Relaxed surfaces of OsTi4Ta (P3m1)

Miller indices refer to the conventional cell with roughly a = 4.5 Å, c = 5.5 Å. A slab's termination, or an adsorbate's site, needn't be the most stable one. Unless it was free, the lattice is the bulk crystal's, which may come from another functional.

A (0001) slab (2 Os, 2 Ta and 8 Ti atoms, net moment 0.7 μB), relaxed in r2SCAN with the first 6 atoms held:
12
Lattice="4.4546 0 0 -2.2273 3.8578 0 0 0 25.0079" pbc="T T F"
Ta 2.227 1.286 10.328
Ti 0 0 11.144
Ti 0 2.572 11.896
Ti 2.227 1.286 13.112
Os 0 0 13.94
Ti 0 2.572 14.798
Ti 2.227 1.286 7.6
Os 0 0 8.479
Ti 0 2.572 9.122
Ta 2.227 1.286 16.044
Ti 0 0 16.517
Ti 0 2.572 17.543

A (01-12) slab (5 Os, 5 Ta and 20 Ti atoms, net moment 4.8 μB), relaxed in r2SCAN with the first 6 atoms held:
30
Lattice="4.4546 0 0 0 9.57 0 0 0 24.2866" pbc="T T F"
Ta 0 9.5 12.015
Ti 2.227 1.449 12.118
Ti 2.227 4.687 12.053
Os 0 6.214 12.146
Ti 2.227 7.758 12.215
Ti 0 2.931 12.272
Ta 0 3.156 7.513
Ti 2.227 8.171 7.578
Ti 2.227 1.509 7.681
Ti 2.227 4.485 7.701
Ti 0 6.209 7.706
Os 0 0.044 7.867
Ta 2.227 6.335 9.654
Ti 0 1.584 9.824
Os 2.227 3.086 9.883
Ti 0 4.631 9.923
Ti 0 7.859 9.851
Ti 2.227 9.418 9.975
Ta 2.227 3.014 14.271
Ti 0 4.603 14.361
Ti 0 7.806 14.376
Os 2.227 9.339 14.422
Ti 0 1.298 14.457
Ti 2.227 6.093 14.631
Os 0 2.851 16.43
Ta 0 6.17 16.527
Ti 2.227 7.903 16.537
Ti 2.227 1.414 16.568
Ti 2.227 4.29 16.702
Ti 0 9.351 16.901

A (11-20) slab (5 Os, 5 Ta and 20 Ti atoms, net moment 7.4 μB), relaxed in r2SCAN:
30
Lattice="5.6616 0 0 0 7.7156 0 0 0 23.8092" pbc="T T F"
Ti 2.729 0.015 7.387
Ti 3.683 5.122 7.447
Ti 4.856 2.503 7.527
Ta 2.037 2.598 7.466
Ti 0.868 5.167 7.584
Os 5.61 7.706 7.735
Ti 3.625 1.29 9.599
Ti 2.853 3.865 9.642
Ti 0.879 1.306 9.688
Os 0.003 3.854 9.662
Ta 2.01 6.449 9.658
Ti 4.791 6.421 9.707
Ti 2.884 0.011 11.905
Os 5.653 0.01 11.905
Ta 2.044 2.608 11.905
Ti 4.82 2.552 11.905
Ti 3.609 5.093 11.905
Ti 0.857 5.152 11.905
Ti 0.879 1.306 14.121
Os 0.003 3.854 14.147
Ti 4.791 6.421 14.102
Ti 3.625 1.29 14.211
Ti 2.853 3.865 14.167
Ta 2.01 6.449 14.151
Os 5.61 7.706 16.074
Ti 0.868 5.167 16.225
Ti 4.856 2.503 16.282
Ta 2.037 2.598 16.344
Ti 2.729 0.015 16.422
Ti 3.683 5.122 16.363

A (01-11) slab (4 Os, 4 Ta and 16 Ti atoms, net moment 3.5 μB), relaxed in r2SCAN with the first 9 atoms held:
24
Lattice="4.4546 0 0 -2.2273 6.851 0 0 0 27.0132" pbc="T T F"
Os 2.227 2.163 11.613
Ti 0 3.596 12.192
Ta 2.227 5.305 12.584
Ti 0 6.703 13.187
Ti 0 1.198 13.826
Ti 2.227 2.926 14.204
Os 0 4.335 14.801
Ti 2.227 5.768 15.38
Ta 2.227 0.626 15.772
Ti 2.227 3.708 7.479
Ti 0 5.57 7.974
Os 2.227 6.835 8.704
Ti 2.227 1.398 9.082
Ta 0 3.01 9.162
Ti 2.227 4.45 9.972
Ti 0 5.887 10.636
Ti 0 0.746 11.053
Ti 0 2.158 16.347
Ti 2.227 3.462 17.185
Ti 0 5.125 17.459
Os 2.227 6.63 17.813
Ti 2.227 1.022 18.5
Ta 0 2.891 18.892
Ti 2.227 4.872 19.435

A (10-11) slab (4 Os, 4 Ta and 16 Ti atoms, net moment 4 μB), relaxed in r2SCAN with the first 12 atoms held:
24
Lattice="4.4546 0 0 2.2273 6.851 0 0 0 26.1982" pbc="T T F"
Ti 2.227 4.654 10.638
Ti 2.227 0.186 10.706
Ti 4.455 2.536 10.751
Ti 4.455 0.084 12.192
Os 2.227 2.497 12.28
Ta 4.455 4.915 12.372
Ti 4.455 2.481 13.826
Ti 2.227 0.364 13.939
Ti 2.227 4.865 13.894
Ti 4.455 4.762 15.38
Os 4.455 0.324 15.469
Ta 2.227 2.743 15.56
Ti 4.455 6.806 7.537
Ti 4.455 2.609 7.577
Ti 2.227 4.712 7.702
Ta 4.455 0.301 9.042
Ti 2.227 2.248 9.023
Os 4.455 4.695 9.066
Ti 2.227 0.344 16.924
Ti 4.455 2.502 17.149
Ti 2.227 4.947 17.071
Os 4.455 5.362 18.409
Ta 4.455 0.113 18.705
Ti 2.227 2.37 18.74

A (10-12) slab (5 Os, 5 Ta and 20 Ti atoms, net moment 2 μB), relaxed in r2SCAN with the first 11 atoms held:
30
Lattice="4.4546 0 0 0 9.57 0 0 0 25.4857" pbc="T T F"
Ti 2.227 1.927 11.189
Os 0 6.692 11.161
Ti 0 4.128 12.015
Ta 2.227 8.941 12.053
Ti 0 1.336 12.556
Ti 2.227 6.163 12.613
Os 2.227 3.582 13.443
Ti 0 8.387 13.471
Ti 2.227 1.018 14.297
Ta 0 5.831 14.335
Ti 2.227 7.796 14.838
Ti 0 0.747 7.605
Ta 2.227 5.638 7.591
Ti 0 7.684 7.996
Ti 2.227 2.8 8.18
Os 2.227 0.279 8.914
Ti 0 5.203 8.994
Ta 0 2.435 9.731
Ti 2.227 7.247 9.707
Ti 2.227 4.515 10.23
Ti 0 9.262 10.349
Ti 0 3.074 14.957
Os 0 0.455 15.737
Ti 2.227 5.26 15.739
Ti 0 7.441 16.553
Ta 2.227 2.704 16.7
Ti 2.227 9.428 17.108
Ti 0 4.56 17.291
Os 2.227 6.93 17.574
Ti 0 1.783 17.866
